Tetragonal CsKTeBr4I2 from first principles

This crystal was derived from Rb2TeBr4I2 (I4/m; itself a constructed crystal) by replacing Rb by Cs, then replacing 50% of the Cs by K in an ordered pattern.

Method
Structure relaxed by r2SCAN in our DFT code. Relaxed separately: the hybrid HSE06 (VASP) and PBEsol (our DFT code).

Computing times, on virtual CPUs of a shared AMD EPYC server
Method | k-points | One run
r2SCAN (our DFT code) | 4×4×4 | 66 s on 1 CPU
PBEsol (our DFT code) | 4×4×4 | 31 s on 1 CPU
LAK (VASP) | 4×4×4 | not given
DD-RSH-CAM (our DFT code) | 2×2×2 | 72 s on 1 CPU
HSE06 (VASP) | 2×2×2 | not given
One run is the wall time to compute the 9-atom cell from scratch, at fixed geometry with those k-points, plus any analysis of its bands, orbitals and charges, which differs between methods. One run of DD-RSH-CAM (our DFT code) leaves out the run for its permittivity. Semilocal runs correct the energies, forces and stresses of HSE06 (VASP) for a coarse k-mesh, and a single run's time leaves them out.

A machine-learned potential finds that this structure, once disturbed, distorts and gains at least 10 meV per atom. Spin-orbit coupling is left out of the properties listed below, though the crystal holds I and Te. The formation energy's elemental references include the Br2 molecule and the I2 molecule. The HSE06 k-mesh is coarse, which can put its gap about 0.05 eV off.

Structure
Tetragonal, I-4m2 (No. 119), with a = 7.930 Å, c = 11.331 Å
Br 8g (0.243, 0.243, 0)
K 2c (0, 1/2, 1/4)
Cs 2d (1/2, 0, 1/4)
Te 2a (0, 0, 0)
I 4e (0, 0, 0.2599)

Properties
Property | r2SCAN | HSE06 | PBEsol
Band gap (eV) | 1.72 | 2.22 | 1.38
Formation energy (eV/atom) | −1.218 | −1.077 | −1.127
Volume per atom (Å³) | 39.58 | 40.65 | 37.42
Harmonic-mean electron mass (m_e) | 0.376 | 0.394 | 0.311
Harmonic-mean hole mass (m_e) | 1.04 | 1.05 | 0.96
Mean electronic permittivity | 4.12 | n/a | 4.83

In r2SCAN the gap is indirect; the valence edge is mainly I p and Br p. The hybrid DD-RSH-CAM in our DFT code disagrees on the band gap, giving 2.79 eV. The machine-learned potential PET-OMAD-S+D3(BJ) disagrees on the volume per atom, giving 34.50 Å³.

Stability
At 0 K, r2SCAN finds it unstable, with imaginary vibration at the zone centre (down to 36i cm⁻¹).